Relaxed point defects in PbTi3O7 (P21/m)

Each is one defect in a periodic cell, named by the atoms that it adds and removes. Nearby atoms may have rearranged, and its site needn't be the most stable one. Unless it was free, the lattice is the bulk crystal's, which may come from another functional.

O in place of one Pb atom (O57Pb7Ti24, charge +3, atomic moments summing to 0.9 μB), loosely relaxed in r2SCAN:
88
Lattice="6.6079 -7.6107 -0.0031 6.6079 7.6107 -0.0031 -1.5282 0 10.6482" pbc="T T T"
O 11.79 0.955 0.387
O 7.544 -4.477 0.777
O 9.636 -2.856 0.758
O 3.027 -2.847 0.761
O 7.489 -1.247 0.847
O 3.013 0.955 0.841
O 7.488 3.156 0.845
O 7.543 6.384 0.775
O 9.229 0.952 0.853
Ti 2.754 -0.963 1.158
Ti 9.387 -0.986 1.166
Ti 2.755 2.875 1.158
Ti 9.384 2.895 1.164
Pb 6.147 -2.914 1.371
Pb 6.146 4.823 1.374
Pb 6.429 0.954 1.618
O 4.766 -1.19 1.849
O 4.769 3.097 1.848
O 4.701 -4.477 1.872
O 11.306 -1.224 1.87
O 2.577 -0.936 3.078
O 9.179 -0.886 3.089
O 2.579 2.845 3.078
O 9.181 2.794 3.087
Ti 4.545 -4.771 3.731
Ti 4.508 -0.98 3.739
Ti 11.146 -0.931 3.729
Ti 4.509 2.89 3.74
O 6.444 -4.608 3.815
O 6.44 -1.021 3.831
O 6.441 2.925 3.833
O 6.441 6.511 3.812
O 4.473 0.953 4.073
O 11.107 0.953 4.133
O 4.407 -2.855 4.16
O 4.406 4.762 4.161
Ti 8.025 -4.76 4.596
Ti 8.038 -0.952 4.607
Ti 1.414 -0.944 4.599
Ti 8.042 2.858 4.605
O 8.301 -2.85 5.102
O 1.647 0.954 5.083
O 8.259 0.953 5.094
O 8.301 4.756 5.101
O 3.53 -4.766 5.559
O 3.529 -0.943 5.553
O 10.137 -0.937 5.557
O 3.53 2.851 5.552
Ti 3.747 -2.86 6.05
Ti 3.746 0.955 6.037
Ti 10.358 0.955 6.073
Ti 3.746 4.771 6.051
O 7.354 -4.754 6.52
O 0.745 -0.955 6.521
O 7.344 -0.95 6.516
O 7.345 2.852 6.516
O 5.358 -6.657 6.804
O 5.362 -2.865 6.797
O 5.36 0.952 6.774
O 5.361 4.767 6.798
Ti 7.319 -2.842 6.905
Ti 7.307 0.952 6.931
Ti 7.319 4.742 6.904
Ti 0.705 0.95 6.964
O 2.618 -2.854 7.606
O 9.225 -2.855 7.603
O 2.664 0.953 7.61
O 9.202 0.952 7.616
O 6.997 -2.799 8.765
O 0.431 0.951 8.779
O 6.989 0.95 8.785
O 6.998 4.705 8.765
Pb 5.476 -4.648 9.028
Pb 5.264 -0.92 8.996
Pb 5.263 2.828 8.997
Pb 5.475 6.551 9.026
Ti 2.159 -2.852 9.566
Ti 8.767 -2.853 9.562
Ti 2.252 0.954 9.605
Ti 8.736 0.952 9.589
O 10.767 0.952 9.791
O 1.983 -0.954 9.897
O 1.98 2.86 9.897
O 4.043 -2.868 9.958
O 8.624 -0.921 9.953
O 8.622 2.826 9.955
O 4.043 4.773 9.96
O 4.058 0.953 10.069

O in place of one Pb atom (O57Pb7Ti24, charge -1, atomic moments summing to 0.9 μB), loosely relaxed in r2SCAN:
88
Lattice="6.6079 -7.6107 -0.0031 6.6079 7.6107 -0.0031 -1.5282 0 10.6482" pbc="T T T"
O 7.827 -5.065 0.027
O 7.577 -0.966 0.63
O 1.031 -0.948 0.608
O 7.608 2.843 0.599
O 9.465 -2.951 0.774
O 2.986 -2.852 0.777
O 3.117 0.941 0.813
O 9.59 0.918 0.819
Ti 9.395 -0.983 1.095
Ti 2.748 -0.92 1.102
Ti 9.415 2.842 1.079
Ti 2.862 2.816 1.213
O 7.395 -5.062 1.282
Pb 6.26 -2.785 1.592
Pb 6.419 0.976 1.596
Pb 6.432 4.887 1.616
O 4.637 -4.669 1.866
O 11.223 -1.123 1.859
O 4.708 -1.023 1.873
O 4.673 2.874 1.89
O 9.019 2.814 3.038
O 2.45 -0.958 3.051
O 9.018 -0.961 3.058
O 2.526 2.863 3.145
Ti 4.447 -4.805 3.627
Ti 11.034 -0.944 3.637
Ti 4.412 -0.97 3.685
Ti 4.443 2.863 3.736
O 6.354 2.845 3.94
O 6.332 6.638 3.942
O 6.343 -4.738 3.953
O 6.334 -1.005 3.952
O 4.316 -2.871 4.066
O 4.356 0.935 4.089
O 10.92 0.929 4.069
O 4.353 4.753 4.126
Ti 7.971 -0.98 4.642
Ti 1.353 -0.946 4.623
Ti 7.995 2.837 4.622
Ti 7.96 -4.774 4.652
O 8.246 -2.875 5.122
O 1.632 0.942 5.108
O 8.211 0.929 5.089
O 8.231 4.749 5.093
O 3.444 -4.777 5.541
O 3.452 -0.966 5.541
O 10.049 -0.963 5.549
O 3.497 2.843 5.599
Ti 3.692 -2.87 5.984
Ti 3.715 0.935 6.026
Ti 10.292 0.922 5.999
Ti 3.72 4.759 6.041
O 7.351 -4.779 6.57
O 0.749 -0.964 6.565
O 7.342 -0.97 6.587
O 7.338 2.845 6.563
O 5.33 -6.677 6.695
O 5.343 -2.868 6.658
O 5.342 0.92 6.71
O 5.355 4.766 6.722
Ti 7.263 -2.872 6.993
Ti 0.664 0.932 6.994
Ti 7.271 0.946 6.984
Ti 7.279 4.742 6.976
O 2.649 -2.88 7.603
O 9.243 -2.858 7.628
O 2.649 0.918 7.609
O 9.211 0.948 7.573
Pb 4.904 -4.774 8.74
O 6.973 -2.936 8.774
O 6.964 0.941 8.778
O 0.406 0.955 8.776
O 7.008 4.716 8.78
Pb 5.287 -0.977 9.07
Pb 5.247 2.884 9.087
Pb 5.243 6.743 9.145
Ti 8.854 -2.916 9.572
Ti 2.201 -2.842 9.603
Ti 8.84 0.914 9.61
Ti 2.294 0.951 9.571
O 2.054 -0.962 9.864
O 8.592 -0.993 9.896
O 10.61 0.973 9.862
O 2.197 2.825 9.86
O 8.628 2.833 9.873
O 4.05 -2.931 10.045
O 4.094 0.898 10.042
O 4.023 4.804 10.099

Ti in place of one O atom (O55Pb8Ti25, charge +2), loosely relaxed in r2SCAN:
88
Lattice="6.6079 -7.6107 -0.0031 6.6079 7.6107 -0.0031 -1.5282 0 10.6482" pbc="T T T"
O 1.094 -0.925 0.524
O 7.653 -4.789 0.62
O 7.619 -0.961 0.589
O 7.623 2.899 0.657
O 3.067 -2.866 0.796
O 9.632 -2.845 0.789
O 3.079 0.953 0.843
O 9.605 0.95 0.798
Ti 2.831 -0.967 1.06
Ti 9.419 -0.936 1.076
Ti 9.416 2.829 1.108
Ti 2.816 2.914 1.121
Pb 6.399 -6.655 1.597
Pb 6.436 -2.874 1.605
Pb 6.392 4.772 1.591
Pb 6.51 0.984 1.671
O 4.744 -0.963 1.843
O 4.687 -4.77 1.875
O 11.288 -0.938 1.858
O 4.716 2.874 1.874
O 2.46 -0.986 3.018
O 9.039 -0.941 3.03
O 2.447 2.892 3.034
O 9.038 2.834 3.051
Ti 4.443 -0.963 3.599
Ti 4.415 -4.768 3.676
Ti 10.989 -0.942 3.652
Ti 4.438 2.875 3.666
O 6.327 -4.711 3.949
O 6.335 -0.959 3.939
O 6.327 6.633 3.906
O 6.325 2.824 3.971
O 4.295 -2.826 4.091
O 4.282 0.898 4.062
O 10.963 0.95 4.09
O 4.331 4.751 4.074
Ti 1.346 -0.983 4.55
Ti 7.984 -4.701 4.585
Ti 7.971 -0.946 4.615
Ti 7.983 2.832 4.625
O 1.571 0.975 5.02
O 8.239 -2.829 5.092
O 8.231 0.943 5.106
O 8.2 4.733 5.096
O 3.433 -4.769 5.541
O 10.042 -0.949 5.533
O 3.421 2.868 5.56
O 3.331 -0.951 5.835
Ti 3.727 1.001 5.949
Ti 3.726 -2.878 5.999
Ti 10.24 0.946 6.016
Ti 3.661 4.772 6.009
O 0.694 -0.96 6.472
O 7.318 -0.948 6.546
O 7.383 -4.719 6.553
O 7.344 2.823 6.588
O 5.352 -2.898 6.708
Ti 0.508 1.048 6.702
O 5.321 0.992 6.746
O 5.302 4.757 6.719
O 5.253 -6.694 6.792
Ti 7.175 4.674 6.9
Ti 7.252 -2.811 6.976
Ti 7.219 0.925 6.985
O 2.655 -2.84 7.607
O 9.234 -2.822 7.602
O 9.213 0.946 7.614
Ti 2.201 -0.804 7.748
O 0.935 0.675 8.48
O 7.073 4.97 8.724
O 6.993 -2.783 8.786
O 6.966 0.859 8.795
Pb 5.224 6.627 9.009
Pb 5.363 -4.726 9.072
Pb 5.29 -0.891 9.082
Pb 5.364 2.86 9.09
Ti 8.875 -2.826 9.544
Ti 2.295 -2.942 9.626
Ti 8.884 0.944 9.55
O 2.311 -0.972 9.804
Ti 2.382 1.046 9.777
O 8.534 2.822 9.83
O 2.026 2.89 9.845
O 8.694 -0.943 9.88
O 4.105 -3.033 10.03
O 4.076 4.776 10.021
O 10.653 1.015 10.056
O 4.196 1.072 10.123

Ti in place of one O atom (O55Pb8Ti25, charge +4), loosely relaxed in r2SCAN:
88
Lattice="6.6079 -7.6107 -0.0031 6.6079 7.6107 -0.0031 -1.5282 0 10.6482" pbc="T T T"
Ti 5.622 -1.093 0.216
O 1.005 -0.92 0.533
O 7.643 -4.827 0.629
O 7.451 -0.92 0.607
O 7.639 2.917 0.628
O 3.047 0.932 0.748
O 9.54 -2.861 0.762
O 2.98 -2.817 0.755
O 9.565 0.965 0.778
Ti 2.704 -0.952 1.125
Ti 9.375 -0.943 1.089
Ti 2.872 2.805 1.087
Ti 9.476 2.916 1.085
Pb 6.342 -6.713 1.585
Pb 6.363 4.821 1.594
O 4.753 -0.966 1.838
O 11.195 -0.956 1.837
O 4.721 -4.69 1.868
Pb 6.629 1.252 1.871
O 4.703 2.857 1.867
Pb 6.737 -3.211 2.021
O 8.988 -0.957 3.042
O 2.467 -0.94 3.024
O 2.43 2.886 3.034
O 9.066 2.853 3.029
Ti 4.392 -4.766 3.682
Ti 4.442 -0.945 3.744
Ti 10.973 -0.946 3.666
Ti 4.398 2.888 3.684
O 6.363 -4.764 3.932
O 6.352 2.873 3.906
O 6.321 6.667 3.879
O 6.319 -0.942 3.978
O 4.353 -2.851 4.086
O 4.343 0.967 4.067
O 10.941 0.956 4.076
O 4.334 4.771 4.09
Ti 1.329 -0.953 4.592
Ti 7.99 2.898 4.616
Ti 8.002 -4.783 4.66
Ti 7.969 -0.94 4.669
O 8.222 -2.853 5.101
O 1.628 0.939 5.103
O 8.232 0.971 5.088
O 8.232 4.78 5.078
O 3.449 -4.747 5.538
O 3.498 -0.941 5.528
O 10.042 -0.939 5.541
O 3.441 2.863 5.537
Ti 3.719 -2.86 6.007
Ti 3.717 0.978 5.999
Ti 10.328 0.963 6.014
Ti 3.709 4.773 6.028
O 0.717 -0.949 6.519
O 7.348 2.895 6.528
O 7.35 -4.777 6.563
O 7.332 -0.933 6.617
O 5.355 -6.639 6.712
O 5.343 -2.823 6.726
O 5.355 0.945 6.708
O 5.336 4.751 6.729
Ti 0.646 0.926 6.933
Ti 7.356 1.05 6.933
Ti 7.246 4.786 6.946
Ti 7.322 -2.907 6.96
O 2.613 -2.837 7.592
O 9.236 -2.846 7.603
O 2.65 0.954 7.601
O 9.241 0.978 7.596
Pb 5.537 -0.833 8.433
O 6.984 1.016 8.75
O 6.987 -2.907 8.766
O 0.387 0.856 8.785
O 6.98 4.791 8.783
Pb 5.157 6.646 8.965
Pb 5.235 -4.703 9.101
Pb 5.192 2.809 9.148
Ti 2.168 -2.896 9.485
Ti 2.117 0.987 9.482
Ti 8.837 -2.827 9.578
Ti 8.843 0.944 9.585
O 2.289 -0.937 9.943
O 8.555 -0.945 9.856
O 2.174 2.817 9.877
O 8.705 2.878 9.868
O 10.618 0.913 10.04
O 4.02 4.802 10.044
O 4.05 -2.789 10.101

Ti in place of one O atom (O55Pb8Ti25, charge +6), relaxed in r2SCAN:
88
Lattice="6.6079 -7.6107 -0.0031 6.6079 7.6107 -0.0031 -1.5282 0 10.6482" pbc="T T T"
Ti 5.643 -1.278 0.283
O 1.019 -0.919 0.534
O 7.389 -0.789 0.52
O 7.674 -4.869 0.65
O 3.022 -2.755 0.677
O 3.056 0.901 0.71
O 7.643 2.926 0.652
O 9.526 -2.867 0.753
O 9.566 0.988 0.783
Ti 9.398 -0.933 1.082
Ti 2.905 2.782 1.08
Ti 9.473 2.935 1.082
Ti 2.698 -0.921 1.18
Pb 6.323 -6.722 1.579
Pb 6.352 4.816 1.591
O 11.167 -0.961 1.83
O 4.707 -4.657 1.87
O 4.758 -0.98 1.862
O 4.728 2.785 1.871
Pb 6.835 -3.276 2.083
Pb 6.79 1.248 2.091
O 2.453 -0.938 3.034
O 8.95 -0.937 3.025
O 9.04 2.842 3.025
O 2.44 2.906 3.025
Ti 4.392 -4.765 3.672
Ti 10.968 -0.944 3.672
Ti 4.41 2.881 3.681
Ti 4.46 -0.949 3.767
O 6.381 -4.758 3.903
O 6.365 2.865 3.934
O 6.307 6.667 3.868
O 6.318 -0.929 4.002
O 4.35 -2.853 4.1
O 4.337 0.967 4.081
O 10.935 0.958 4.071
O 4.341 4.77 4.093
Ti 1.311 -0.953 4.589
Ti 8.025 -4.781 4.654
Ti 7.98 -0.945 4.678
Ti 8.008 2.905 4.659
O 8.221 -2.852 5.095
O 1.604 0.938 5.096
O 8.229 0.968 5.096
O 8.221 4.786 5.097
O 3.429 -4.747 5.538
O 3.493 -0.941 5.537
O 10.027 -0.946 5.527
O 3.428 2.862 5.531
Ti 3.722 -2.859 6.005
Ti 3.722 0.978 5.999
Ti 10.296 0.963 6.003
Ti 3.713 4.762 6.021
O 7.331 -4.78 6.541
O 0.691 -0.945 6.509
O 7.304 -0.944 6.637
O 7.346 2.901 6.56
O 5.335 -6.644 6.703
O 5.34 -2.824 6.735
O 5.347 0.952 6.708
O 5.332 4.727 6.765
Ti 0.595 0.937 6.857
Ti 7.334 1.044 6.949
Ti 7.243 4.801 6.923
Ti 7.338 -2.915 6.951
O 9.229 -2.865 7.595
O 2.614 -2.824 7.604
O 2.608 0.969 7.601
O 9.233 0.964 7.595
Pb 5.535 -0.934 8.38
O 6.979 -2.872 8.762
O 0.31 0.891 8.769
O 6.97 0.987 8.751
O 6.972 4.807 8.797
Pb 5.098 6.682 8.969
Pb 5.228 -4.743 9.107
Pb 5.308 3.007 9.096
Ti 1.981 1.001 9.394
Ti 2.147 -2.927 9.465
Ti 8.822 -2.838 9.577
Ti 8.816 0.932 9.569
O 2.608 -0.804 9.848
O 8.666 2.889 9.825
O 8.561 -0.946 9.865
O 2.183 2.801 9.859
O 10.597 0.936 10.033
O 4.014 4.812 10.03
O 4.066 -2.916 10.236

Ti in place of one O atom (O55Pb8Ti25, charge -2), loosely relaxed in r2SCAN:
88
Lattice="6.6079 -7.6107 -0.0031 6.6079 7.6107 -0.0031 -1.5282 0 10.6482" pbc="T T T"
O 7.649 -4.728 0.53
O 1.042 -0.981 0.532
O 7.619 -0.97 0.598
O 7.62 2.872 0.597
O 3.079 -2.926 0.781
O 9.683 -2.783 0.778
O 9.591 0.951 0.77
O 3.005 0.951 0.928
Ti 2.855 -1.011 1.009
Ti 2.855 2.912 1.008
Ti 9.425 -0.931 1.107
Ti 9.426 2.831 1.106
Pb 6.342 -6.661 1.505
Pb 6.462 -2.895 1.577
Pb 6.457 0.951 1.628
Pb 6.462 4.795 1.579
O 4.724 -4.849 1.871
O 4.715 -0.968 1.886
O 11.332 -0.859 1.868
O 4.716 2.875 1.882
Ti 2.649 0.951 2.892
O 2.381 -1.009 3.025
O 9.013 -0.95 3.029
O 2.38 2.908 3.024
O 9.01 2.85 3.027
Ti 4.465 -4.812 3.703
Ti 4.529 -1.097 3.714
Ti 11.083 -0.904 3.702
Ti 4.524 2.994 3.711
O 4.214 0.948 3.922
O 4.309 -2.918 4.042
O 6.352 -0.967 4.022
O 6.349 2.867 4.02
O 4.31 4.815 4.043
O 6.308 -4.888 4.052
O 10.831 0.948 4.074
O 6.312 6.788 4.057
Ti 8.048 -0.965 4.668
Ti 8.044 2.866 4.669
Ti 7.984 -4.854 4.756
Ti 1.382 -0.855 4.763
O 8.239 -2.861 5.132
O 8.196 0.95 5.12
O 8.236 4.763 5.133
O 3.455 -0.944 5.51
O 3.451 2.84 5.509
O 3.456 -4.769 5.556
O 10.067 -0.947 5.554
Ti 3.659 -2.859 6.018
Ti 10.295 0.948 6.043
Ti 3.592 0.952 6.042
Ti 3.661 4.754 6.019
O 7.371 -4.789 6.643
O 5.353 -2.85 6.648
O 7.384 -0.956 6.611
O 0.763 -0.914 6.65
O 5.344 0.949 6.608
O 7.38 2.859 6.61
O 5.343 -6.658 6.723
O 5.352 4.753 6.65
Ti 7.177 0.951 6.939
Ti 7.233 -2.837 6.96
Ti 7.232 4.744 6.96
Ti 0.631 0.955 7.076
O 2.682 -2.864 7.625
O 9.29 -2.845 7.623
O 9.261 0.952 7.624
O 2.686 0.954 7.693
O 6.989 -2.828 8.786
O 6.949 0.951 8.778
O 6.992 4.73 8.787
O 0.388 0.951 8.931
Pb 5.257 -4.735 9.035
Pb 5.257 6.637 9.033
Pb 5.228 -0.929 9.083
Pb 5.228 2.834 9.082
Ti 8.871 -2.819 9.549
Ti 8.841 0.953 9.515
Ti 2.267 -2.885 9.552
Ti 2.237 0.953 9.599
O 2.126 -0.998 9.802
O 8.664 -0.922 9.849
O 8.666 2.826 9.849
O 2.124 2.901 9.802
O 10.661 0.951 10.045
O 4.083 -2.891 10.075
O 4.079 4.796 10.076
O 4.057 0.952 10.169

Ti in place of one O atom (O55Pb8Ti25, charge +3, atomic moments summing to 2.5 μB), loosely relaxed in r2SCAN:
88
Lattice="6.6079 -7.6107 -0.0031 6.6079 7.6107 -0.0031 -1.5282 0 10.6482" pbc="T T T"
O 1.011 -1.002 0.609
O 7.616 -0.994 0.606
O 7.617 2.92 0.65
O 7.597 -4.742 0.657
O 2.944 0.9 0.688
O 9.66 -2.869 0.808
O 3.086 -2.8 0.774
O 9.566 0.951 0.808
Ti 9.417 -0.955 1.086
Ti 9.399 2.821 1.113
Ti 2.778 2.877 1.097
Ti 2.732 -0.956 1.199
Pb 6.366 -6.655 1.615
Pb 6.376 -2.881 1.622
Pb 6.323 4.743 1.607
Pb 6.514 0.978 1.708
O 4.666 -4.78 1.869
O 4.671 -0.868 1.868
O 11.278 -0.914 1.873
O 4.657 2.76 1.861
O 9.024 -0.937 3.037
O 2.409 2.859 3.036
O 2.417 -0.952 3.07
O 9.027 2.85 3.057
Ti 4.446 -0.932 3.641
Ti 4.398 -4.796 3.672
Ti 10.966 -0.946 3.664
Ti 4.392 2.872 3.663
O 6.315 -4.717 3.936
O 6.323 -0.931 3.929
O 6.307 2.832 3.943
O 6.296 6.649 3.99
O 4.299 -2.824 4.08
O 4.288 0.936 4.122
O 10.955 0.952 4.11
O 4.311 4.761 4.056
Ti 7.964 -4.695 4.593
Ti 1.306 -0.968 4.627
Ti 7.964 -0.925 4.617
Ti 7.95 2.834 4.621
O 8.216 -2.818 5.09
O 8.212 0.95 5.105
O 1.584 0.963 5.105
O 8.174 4.743 5.127
O 3.439 -4.792 5.547
O 10.026 -0.946 5.545
O 3.404 2.899 5.527
O 3.406 -0.957 5.792
Ti 3.75 -2.943 5.955
Ti 10.256 0.931 6.047
Ti 3.701 1.038 5.987
Ti 3.64 4.778 6.011
O 7.29 -0.937 6.544
O 7.301 -4.668 6.554
O 0.781 -0.938 6.648
O 7.305 2.809 6.578
O 5.334 -2.887 6.734
O 5.293 4.783 6.716
O 5.289 1.003 6.765
Ti 0.521 1.116 6.803
O 5.255 -6.695 6.861
Ti 7.151 4.632 6.937
Ti 7.248 -2.796 6.978
Ti 7.215 0.919 6.997
O 2.652 -2.92 7.6
O 9.21 -2.833 7.604
Ti 2.451 -0.939 7.595
O 9.194 0.943 7.623
O 2.467 1.076 7.68
O 6.965 -2.757 8.802
O 6.959 0.864 8.804
O 7.005 4.783 8.768
Pb 5.331 -4.728 9.111
Pb 5.362 -0.979 9.133
Pb 5.347 2.871 9.082
Pb 5.25 6.611 9.065
O 2.184 -0.921 9.548
Ti 2.247 -2.962 9.629
Ti 8.849 -2.84 9.555
Ti 8.877 0.927 9.565
Ti 2.414 1.039 9.683
O 1.937 2.87 9.832
O 8.674 -0.951 9.897
O 8.566 2.816 9.868
O 4.072 -2.978 10.019
O 4.05 4.773 10.003
O 10.648 0.983 10.06
O 4.118 1.033 10.16

Ti in place of one O atom (O55Pb8Ti25, charge +5, atomic moments summing to 0.7 μB), loosely relaxed in r2SCAN:
88
Lattice="6.6079 -7.6107 -0.0031 6.6079 7.6107 -0.0031 -1.5282 0 10.6482" pbc="T T T"
Ti 5.64 -1.124 0.238
O 1.01 -0.919 0.527
O 7.659 -4.835 0.63
O 7.457 -0.879 0.594
O 7.636 2.903 0.644
O 2.988 -2.802 0.73
O 3.037 0.923 0.727
O 9.552 -2.869 0.757
O 9.578 0.971 0.782
Ti 2.704 -0.942 1.132
Ti 9.387 -0.942 1.082
Ti 2.888 2.796 1.081
Ti 9.476 2.922 1.082
Pb 6.341 -6.716 1.583
Pb 6.36 4.817 1.597
O 11.192 -0.961 1.837
O 4.755 -0.936 1.846
O 4.714 -4.676 1.871
O 4.722 2.81 1.871
Pb 6.756 -3.229 2.024
Pb 6.719 1.254 2.025
O 2.465 -0.941 3.023
O 8.979 -0.948 3.038
O 9.053 2.839 3.03
O 2.441 2.892 3.029
Ti 4.394 -4.767 3.68
Ti 4.444 -0.946 3.749
Ti 10.974 -0.946 3.667
Ti 4.399 2.883 3.683
O 6.369 -4.761 3.919
O 6.365 2.858 3.916
O 6.321 6.664 3.875
O 6.321 -0.933 3.985
O 4.352 -2.851 4.093
O 4.341 0.966 4.082
O 10.939 0.955 4.075
O 4.342 4.766 4.093
Ti 8.01 -4.778 4.646
Ti 1.329 -0.957 4.584
Ti 8.005 2.899 4.64
Ti 7.974 -0.945 4.669
O 8.222 -2.852 5.099
O 1.613 0.939 5.099
O 8.233 0.966 5.095
O 8.227 4.781 5.089
O 3.439 -4.747 5.54
O 3.491 -0.941 5.53
O 10.037 -0.946 5.538
O 3.434 2.86 5.538
Ti 3.719 -2.857 6.008
Ti 3.72 0.976 6.005
Ti 10.31 0.959 6.006
Ti 3.711 4.766 6.025
O 7.341 -4.778 6.547
O 0.703 -0.948 6.516
O 7.345 2.896 6.546
O 7.316 -0.941 6.631
O 5.346 -6.646 6.702
O 5.34 -2.818 6.736
O 5.349 0.945 6.714
O 5.334 4.734 6.75
Ti 0.614 0.933 6.877
Ti 7.349 1.046 6.944
Ti 7.244 4.792 6.935
Ti 7.331 -2.914 6.954
O 9.232 -2.86 7.599
O 2.608 -2.827 7.599
O 2.62 0.938 7.61
O 9.239 0.971 7.594
Pb 5.56 -0.894 8.409
O 6.984 -2.887 8.765
O 0.326 0.912 8.772
O 6.984 1.003 8.754
O 6.968 4.769 8.792
Pb 5.122 6.672 8.965
Pb 5.215 -4.707 9.102
Pb 5.284 2.948 9.11
Ti 2.006 0.983 9.429
Ti 2.167 -2.902 9.482
Ti 8.835 -2.839 9.578
Ti 8.833 0.939 9.584
O 2.35 -0.899 9.915
O 8.567 -0.95 9.856
O 2.184 2.802 9.864
O 8.697 2.882 9.856
O 10.615 0.922 10.036
O 4.026 4.809 10.034
O 4.051 -2.807 10.132

Ti in place of one O atom (O55Pb8Ti25, charge -1, atomic moments summing to 0.9 μB), loosely relaxed in r2SCAN:
88
Lattice="6.6079 -7.6107 -0.0031 6.6079 7.6107 -0.0031 -1.5282 0 10.6482" pbc="T T T"
O 7.646 -4.721 0.531
O 1.04 -0.989 0.533
O 7.615 -0.974 0.601
O 7.617 2.875 0.601
O 3.084 -2.925 0.789
O 9.687 -2.784 0.785
O 9.589 0.95 0.771
O 2.996 0.951 0.922
Ti 2.852 -1.019 0.985
Ti 2.851 2.921 0.983
Ti 9.416 -0.929 1.102
Ti 9.419 2.829 1.1
Pb 6.351 -6.661 1.51
Pb 6.459 -2.898 1.575
Pb 6.454 0.951 1.626
Pb 6.459 4.796 1.576
O 4.718 -4.851 1.87
O 4.701 -0.954 1.895
O 11.325 -0.858 1.868
O 4.701 2.859 1.892
Ti 2.664 0.952 2.884
O 2.387 -0.993 3.026
O 9.021 -0.948 3.036
O 9.017 2.848 3.034
O 2.385 2.896 3.024
Ti 4.455 -4.813 3.69
Ti 4.537 -1.106 3.714
Ti 11.073 -0.901 3.691
Ti 4.53 3.003 3.712
O 4.21 0.948 3.937
O 6.299 -4.883 4.045
O 6.355 -0.958 4.019
O 6.35 2.859 4.018
O 4.321 -2.916 4.053
O 10.847 0.949 4.087
O 4.322 4.814 4.054
O 6.306 6.786 4.05
Ti 7.971 -4.845 4.742
Ti 8.05 -0.965 4.668
Ti 8.044 2.867 4.668
Ti 1.371 -0.858 4.75
O 8.248 -2.857 5.131
O 8.214 0.951 5.124
O 8.247 4.761 5.132
O 3.454 -0.942 5.515
O 3.451 2.841 5.514
O 3.449 -4.766 5.559
O 10.061 -0.947 5.557
Ti 3.664 -2.86 6.032
Ti 10.296 0.949 6.048
Ti 3.666 4.757 6.033
Ti 3.609 0.953 6.06
O 7.373 -4.789 6.635
O 7.378 -0.956 6.607
O 0.765 -0.915 6.643
O 5.348 0.948 6.613
O 7.374 2.859 6.607
O 5.341 -6.658 6.725
O 5.353 -2.852 6.653
O 5.353 4.755 6.655
Ti 7.192 0.95 6.95
Ti 7.238 -2.841 6.965
Ti 7.239 4.748 6.965
Ti 0.632 0.955 7.073
O 2.678 -2.87 7.622
O 9.286 -2.839 7.619
O 9.258 0.951 7.621
O 2.681 0.953 7.684
O 6.992 -2.827 8.783
O 6.954 0.95 8.776
O 6.995 4.728 8.784
O 0.388 0.949 8.922
Pb 5.256 -4.739 9.03
Pb 5.257 6.639 9.03
Pb 5.227 -0.931 9.083
Pb 5.227 2.834 9.084
Ti 8.847 0.952 9.521
Ti 2.271 -2.892 9.559
Ti 8.874 -2.815 9.554
Ti 2.235 0.951 9.607
O 2.119 -1.001 9.794
O 2.115 2.904 9.793
O 8.658 -0.921 9.851
O 8.661 2.823 9.851
O 10.66 0.95 10.042
O 4.081 -2.892 10.072
O 4.077 4.794 10.073
O 4.05 0.951 10.165

Ti in place of one Pb atom (O56Pb7Ti25, charge +2), loosely relaxed in r2SCAN:
88
Lattice="6.6079 -7.6107 -0.0031 6.6079 7.6107 -0.0031 -1.5282 0 10.6482" pbc="T T T"
O 7.59 -0.995 0.62
O 7.596 2.898 0.613
O 9.441 0.952 0.704
O 7.473 -5.229 0.815
O 9.54 -2.882 0.801
O 2.943 -2.825 0.806
O 0.866 -0.479 0.828
O 3.165 0.952 0.835
Ti 6.19 -6.644 1.082
Ti 9.371 -0.94 1.075
Ti 9.365 2.851 1.071
Ti 2.818 -0.899 1.155
Ti 2.83 2.81 1.157
Pb 6.372 -2.842 1.594
Pb 6.357 0.954 1.575
Pb 6.372 4.769 1.596
O 4.833 -5.177 1.839
O 11.42 -0.576 1.831
O 4.674 -0.999 1.851
O 4.675 2.91 1.852
O 9.13 -0.97 3.016
O 9.14 2.876 3.011
O 2.48 -0.961 3.068
O 2.484 2.867 3.067
Ti 4.499 -4.836 3.636
Ti 11.099 -0.884 3.633
Ti 4.444 -0.986 3.698
Ti 4.455 2.884 3.701
O 6.397 -0.988 3.847
O 6.404 2.892 3.847
O 6.388 -4.762 3.933
O 6.386 6.666 3.925
O 4.393 -2.888 4.052
O 4.393 0.953 4.069
O 4.394 4.789 4.057
O 10.995 0.947 4.159
Ti 8.009 -4.758 4.638
Ti 8.014 -0.965 4.596
Ti 1.396 -0.94 4.641
Ti 8.022 2.877 4.593
O 8.262 -2.852 5.097
O 1.666 0.956 5.113
O 8.225 0.956 5.065
O 8.263 4.766 5.095
O 3.478 -4.771 5.534
O 3.506 -0.965 5.538
O 10.081 -0.936 5.537
O 3.506 2.871 5.537
Ti 3.73 -2.887 6.006
Ti 3.721 0.954 5.994
Ti 3.733 4.794 6.009
Ti 10.335 0.953 6.052
O 7.336 -0.95 6.512
O 7.341 2.859 6.508
O 7.364 -4.755 6.568
O 0.755 -0.949 6.571
O 5.353 -2.898 6.731
O 5.356 0.956 6.696
O 5.354 4.8 6.734
O 5.342 -6.658 6.789
Ti 7.259 0.958 6.879
Ti 7.295 -2.847 6.958
Ti 0.698 0.954 6.981
Ti 7.299 4.756 6.961
O 2.641 -2.86 7.61
O 9.248 -2.847 7.609
O 2.657 0.951 7.601
O 9.202 0.952 7.608
O 6.944 0.96 8.743
O 6.983 -2.851 8.777
O 0.402 0.957 8.789
O 6.985 4.749 8.778
Pb 5.346 -4.732 9.031
Pb 5.237 -0.959 9.009
Pb 5.23 2.871 9.012
Pb 5.351 6.645 9.041
Ti 8.661 0.951 9.503
Ti 8.848 -2.861 9.567
Ti 2.24 -2.842 9.573
Ti 2.269 0.954 9.567
O 1.966 -0.945 9.891
O 8.65 -0.944 9.881
O 1.978 2.854 9.891
O 8.661 2.851 9.885
O 4.062 0.95 10.015
O 4.038 -2.853 10.052
O 10.623 0.952 10.09
O 4.035 4.771 10.056
